Relaxed structures: amorphous Co81Zr11P8

A learned potential made each cell by melting and quenching, and DFT then relaxed it at 0 K.

A cell of the glass, with its volume free (Co80P8Zr11), relaxed in r2SCAN:
99
Lattice="10.651 0 0 0 10.651 0 0 0 10.651" pbc="T T T"
Co 3.702 1.378 0.134
Co 8.649 8.529 0.059
Co 1.459 9.16 0.475
Co 4.521 3.538 0.666
Co 9.242 6.284 0.693
Co 10.005 10.303 0.788
Zr 9.078 2.183 0.996
Co 7.55 10.406 1.144
Co 1.211 1.044 1.188
Co 4.855 5.903 1.246
Co 3.431 7.973 1.156
Co 5.247 10.381 1.179
Co 1.592 6.502 1.309
Co 5.788 8.037 1.419
Co 6.151 2.004 1.479
Co 3.015 10.28 1.748
Zr 7.285 4.854 1.814
Co 10.485 4.814 1.923
Co 10.415 7.862 2.011
P 3.01 2.328 2.08
Co 2.703 4.659 2.052
Co 7.982 7.696 2.219
Co 0.729 9.845 2.648
Co 0.909 3.03 2.695
Co 4.883 4.266 3.024
Co 10.26 1.162 3.088
Co 6.64 9.434 3.068
Co 7.724 1.117 3.151
Co 3.554 6.564 3.162
Co 4.26 8.903 3.183
Co 8.996 9.715 3.254
Co 9.221 6.096 3.522
Co 5.94 6.864 3.488
Co 2.193 0.891 3.648
P 6.714 2.978 3.636
Zr 4.885 0.962 3.739
Co 9.035 3.324 3.657
Co 2.091 8.432 3.724
Co 2.956 3.376 4.16
Co 10.342 8.127 4.266
Zr 1.33 5.726 4.425
Co 6.855 5.023 4.679
Co 7.861 7.812 4.7
Co 0.61 10.439 4.969
Co 9.145 0.952 5.081
Co 4.376 5.478 5.081
Co 5.464 8.949 5.057
Co 7.249 10.372 5.126
Co 5.146 3.191 5.225
Zr 0.633 2.586 5.294
P 9.541 4.704 5.323
Co 3.265 10.004 5.54
Co 3.495 7.596 5.625
Co 3.184 1.716 5.913
Co 5.931 6.879 6.003
Co 1.245 8.435 5.976
Co 9.33 9.407 6.033
Co 5.53 0.699 6.311
Zr 7.63 2.811 6.267
Co 10.095 6.854 6.26
Co 3.063 4.108 6.498
Co 7.998 5.591 6.642
P 8.089 7.753 6.945
Co 1.521 0.251 7.063
Co 10.052 1.223 7.186
Co 5.613 4.71 7.183
Co 7.844 0.362 7.283
P 4.898 2.534 7.268
Co 1.624 6.573 7.327
Zr 5.276 9.087 7.6
Zr 10.274 4.25 7.84
Co 3.972 6.367 7.767
Co 2.705 8.908 7.802
Co 1.754 2.418 7.924
Co 3.623 0.735 8.136
Co 6.507 6.813 8.294
P 2.211 4.685 8.444
Zr 10.593 9.196 8.367
Co 7.897 9.12 8.529
Co 7.61 4.642 8.681
Co 8.422 2.363 8.814
Co 9.052 6.737 8.846
Co 3.93 3.294 9.025
Zr 6.099 1.097 9.352
Co 10.595 1.522 9.414
Co 1.865 0.293 9.617
Co 5.48 5.089 9.638
Co 2.273 7.568 9.576
P 8.677 0.226 9.656
Co 0.672 5.708 9.714
Co 4.662 7.353 9.858
Co 3.841 9.664 9.981
Co 6.295 9.003 10.081
Co 9.286 4.28 10.262
Co 3.172 5.485 10.299
Co 6.857 3.353 10.397
P 0.038 7.636 10.382
Zr 1.481 3.36 10.633
Co 7.06 6.668 10.565

A cell of the glass, with its volume free (Co82P8Zr11), relaxed in r2SCAN:
101
Lattice="10.6859 0 0 0 10.6859 0 0 0 10.6859" pbc="T T T"
Co 7.57 0.128 0.015
Zr 4.621 7.586 0.18
Co 6.623 5.992 0.272
Co 9.841 0.753 0.447
Co 8.033 2.469 0.48
Co 0.653 9.641 0.714
P 3.07 10.229 0.744
Co 8.829 4.743 0.829
Co 1.502 1.702 0.994
Co 2.261 8.08 0.961
Co 6.029 3.703 1.052
Co 9.096 9.198 1.122
Co 10.677 6.776 1.205
Co 2.443 5.778 1.442
Co 0.578 4.369 1.571
Co 6.585 9.368 1.609
Co 8.079 7.234 1.699
Zr 5.368 1.198 1.792
Co 3.283 3.379 1.788
Co 10.009 2.472 2.029
Co 4.663 5.448 2.079
Co 8.139 0.716 2.237
Co 4.337 9.366 2.319
Co 6.992 5.32 2.549
Co 2.827 0.798 2.621
Co 5.873 7.386 2.585
Co 7.822 3.043 2.809
P 1.189 8.083 2.801
Co 9.245 5.569 3.024
Zr 0.138 10.604 3.106
Co 3.242 7.2 3.34
Co 9.769 7.832 3.288
Co 1.422 2.846 3.406
Co 7.983 9.414 3.4
Co 5.465 3.688 3.486
Co 0.877 5.84 3.596
Co 2.961 4.721 3.759
Co 2.652 9.376 4.031
Co 3.703 2.432 4.122
Co 9.991 3.712 4.104
Co 9.148 1.455 4.313
Co 5.685 8.957 4.268
Co 4.322 0.143 4.427
Co 7.799 7.156 4.484
Co 7.606 4.524 4.636
Zr 6.692 1.345 4.764
Zr 5.264 6.099 4.763
Co 2.026 0.886 4.86
Co 9.452 9.447 5.172
Zr 0.821 7.984 5.411
Co 9.668 5.788 5.576
Co 0.185 2.218 5.664
Co 1.011 4.537 5.669
P 7.38 9.497 5.737
Co 2.633 6.199 5.765
Co 3.87 8.275 5.836
P 0.264 0.034 5.938
Co 3.708 4.117 5.897
Co 4.37 1.748 6.232
Co 5.936 3.763 6.308
Co 5.408 10.152 6.445
Zr 8.635 3.204 6.648
Co 6.242 7.821 6.566
Co 2.178 2.643 6.657
P 7.193 5.724 6.699
Co 8.697 0.408 6.818
Zr 2.69 10.49 7.123
Co 6.545 1.704 7.388
Zr 8.825 8.018 7.455
Co 0.449 6.359 7.624
Co 2.412 7.656 7.726
Co 0.392 9.359 7.716
Co 0.191 3.771 7.841
Co 10.597 1.309 7.936
Zr 4.533 6.055 7.854
Co 2.294 4.769 8.019
Co 8.933 5.517 8.032
Co 4.177 3.041 8.25
P 4.941 0.472 8.313
Co 4.751 8.697 8.293
Co 6.999 10.092 8.382
Co 6.779 6.879 8.779
Co 1.896 2.328 8.874
Co 8.443 1.544 8.962
Zr 6.58 4.059 9.062
P 9.079 3.784 9.311
Co 9.389 9.896 9.376
Co 2.61 9.095 9.494
Co 1.048 0.266 9.607
Co 0.329 7.967 9.679
Co 3.466 0.924 9.795
Co 2.19 6.452 9.809
Co 6.014 1.662 9.864
Co 0.099 5.296 9.875
Co 10.662 2.709 10.209
Co 8.93 6.849 10.171
Co 7.3 8.549 10.18
Co 2.061 4.024 10.385
Co 4.227 5.017 10.358
Co 5.253 10.023 10.388
P 4.255 2.85 10.518

A cell of the glass, with its volume free (Co80P8Zr11), relaxed in r2SCAN:
99
Lattice="10.6489 0 0 0 10.6489 0 0 0 10.6489" pbc="T T T"
Co 6.217 2.336 0.099
Co 9.413 5.268 0.114
Co 5.348 5.822 0.421
P 9.881 8.443 0.36
Co 0.787 6.752 0.481
Co 5.168 8.227 0.696
Co 5.686 0.014 0.755
Co 8.49 2.506 0.753
Co 7.785 8.926 1.005
Zr 1.819 0.266 1.105
Co 2.559 8.148 1.185
Co 9.704 0.002 1.338
Co 0.246 2.434 1.328
Co 2.977 5.575 1.361
Co 4.269 1.751 1.565
Co 7.195 4.769 1.574
Co 2.535 3.194 1.671
P 4.736 4.171 1.788
P 6.712 7.067 1.765
Co 4.077 9.728 2.094
P 9.292 4.093 2.173
Co 0.751 4.741 2.153
Co 0.406 8.759 2.163
Co 7.453 0.359 2.275
Zr 9.27 6.763 2.41
Co 6.534 2.609 2.465
Co 1.6 6.771 2.972
Zr 4.266 6.964 3.099
Co 6.465 8.905 3.138
Co 5.441 0.653 3.298
Co 8.918 9.507 3.343
Co 1.366 2.283 3.438
Zr 9.112 1.804 3.481
Co 2.345 9.051 3.524
Co 2.98 0.674 3.63
Co 0.517 10.633 3.62
Co 4.129 2.734 3.733
Co 2.636 4.676 3.799
Co 6.88 6.44 3.849
Co 5.665 4.435 3.852
Co 8.017 4.217 4.036
Co 10.644 5.407 4.345
Co 4.452 9.576 4.494
Co 6.573 2.28 4.81
Zr 0.291 7.968 4.92
Co 7.039 10.483 4.912
P 8.752 6.137 4.967
P 0.762 3.625 5.149
Co 5.81 7.878 5.275
Co 8.124 8.255 5.324
Co 0.174 1.555 5.453
Co 2.592 2.475 5.512
Co 4.718 5.723 5.506
Co 9.559 10.28 5.455
Co 4.488 1.03 5.566
Co 3.188 7.903 5.618
Co 4.81 3.423 5.99
Co 8.541 1.719 6.112
Co 9.349 3.976 6.167
Zr 2 10.496 6.194
Zr 2.165 5.523 6.355
Co 7.007 5.853 6.393
Co 5.509 9.606 6.677
Co 9.822 6.323 6.844
Co 6.304 1.207 6.933
Co 7.029 3.621 6.89
Co 7.892 10.109 7.164
Co 4.903 7.274 7.284
Co 9.827 8.685 7.292
Co 1.223 7.703 7.541
Co 10.258 0.275 7.657
Co 3.347 2.46 7.727
Zr 0.654 2.767 7.713
Co 7.73 7.575 7.834
Co 4.198 0.305 7.926
Co 4.777 4.814 7.93
Co 3.206 8.823 7.882
Co 5.534 2.604 8.529
Co 8.808 4.889 8.455
Zr 8.252 2.065 8.655
P 2.622 4.346 8.669
Co 0.61 5.495 8.728
Co 1.984 0.336 8.862
P 5.933 6.462 9.001
Co 9.781 7.17 9.167
Zr 6.135 9.327 9.171
Co 8.93 9.578 9.329
Co 6.8 4.398 9.636
Zr 3.194 6.774 9.589
Co 0.964 8.993 9.552
Co 10.432 0.936 9.904
Co 10.215 3.327 9.897
Co 4.13 1.214 9.989
Co 1.954 2.318 10.07
Co 3.543 9.573 10.14
Co 4.07 3.747 10.288
Co 7.635 6.935 10.298
Co 7.796 0.462 10.611
Co 1.447 4.497 10.624

A cell of the glass, with its volume free (Co82P8Zr11), relaxed in r2SCAN:
101
Lattice="10.706 0 0 0 10.706 0 0 0 10.706" pbc="T T T"
Co 6.736 9.311 0.129
P 1.068 6.365 0.175
Co 4.874 7.812 0.229
Co 1.902 3.802 0.346
Co 4.36 3.871 0.421
Co 7.173 6.606 0.362
Zr 0.291 9.413 0.381
P 3 8.846 0.734
Co 3.125 5.925 0.777
Co 4.655 10.322 0.927
P 8.147 2.858 1.026
Co 9.876 6.868 1.136
Co 8.352 0.662 1.236
Co 2.455 0.43 1.534
P 5.182 5.97 1.49
Co 8.464 8.896 1.572
Co 6.781 4.484 1.747
Zr 0.01 1.963 2.027
Zr 5.533 2.211 2.024
Co 1.555 7.608 1.96
Co 2.805 2.653 2.156
Co 6.564 10.66 2.374
Co 9.103 4.553 2.46
Co 8.039 6.646 2.536
Zr 1.216 5.086 2.723
Zr 5.811 8.317 2.665
Co 4.229 4.518 2.977
Co 2.892 9.181 2.963
Co 10.156 8.162 3.075
Co 0.679 10.069 3.065
Co 8.116 2.468 3.252
Co 4.466 0.153 3.377
Co 3.608 6.762 3.601
Co 6.241 5.791 3.66
Co 2.347 0.972 3.841
Zr 8.707 10.551 3.765
Co 9.781 6.167 4.046
Co 9.986 3.432 4.26
Co 6.3 3.515 4.286
Co 4.037 2.599 4.385
Co 1.478 7.496 4.417
Co 6.262 1.236 4.594
Co 8.095 7.845 4.62
Co 0.138 1.113 4.737
Co 1.617 3.02 4.666
Co 3.988 8.965 4.923
Co 6.214 9.691 4.901
Co 2.836 4.962 5.139
Co 1.857 9.838 5.207
Co 5.788 7.337 5.256
Co 10.279 9.108 5.323
Co 0.424 5.049 5.479
Co 8.241 2.029 5.64
Co 5.088 4.963 5.636
Co 4.21 0.543 5.722
Zr 8.081 4.935 5.687
Co 3.378 7.106 6.134
Co 8.075 9.837 6.239
Co 9.862 6.969 6.444
P 9.955 0.33 6.531
Co 10.25 2.797 6.583
Co 3.91 2.969 6.622
Co 1.197 8.164 6.798
Co 6.31 2.804 6.852
Co 6.24 0.458 6.987
Co 1.713 3.807 7.036
Co 7.594 7.603 6.976
Co 5.353 8.931 7.042
Zr 1.824 1.173 7.098
P 1.626 6.083 7.133
P 5.181 6.706 7.331
Co 3.149 9.612 7.313
Co 10.303 4.964 7.732
Co 3.744 5.065 7.757
Co 8.409 1.063 7.931
Co 6.436 5.05 7.855
Co 9.637 9.019 7.915
Co 4.28 1.081 8.147
Co 8.394 3.455 8.094
P 1.131 9.356 8.534
Co 7.257 9.567 8.461
Co 8.412 6.016 8.614
Co 10.656 0.477 8.751
Co 0.353 2.984 8.861
Co 5.091 3.299 8.867
Co 2.834 3.053 8.96
Co 0.127 7.195 8.999
Zr 3.056 7.514 9.037
Co 6.322 7.517 9.035
Co 1.657 5.14 9.141
Co 4.95 9.791 9.247
Zr 6.573 1.319 9.829
Co 5.045 5.618 9.79
Co 2.625 10.379 9.765
Co 8.664 7.949 9.87
Co 9.333 1.969 10.044
Co 7.048 4.125 10.045
Co 8.798 10.342 9.983
Co 1.318 1.59 10.45
Co 3.801 1.624 10.515
Zr 9.784 4.632 10.497
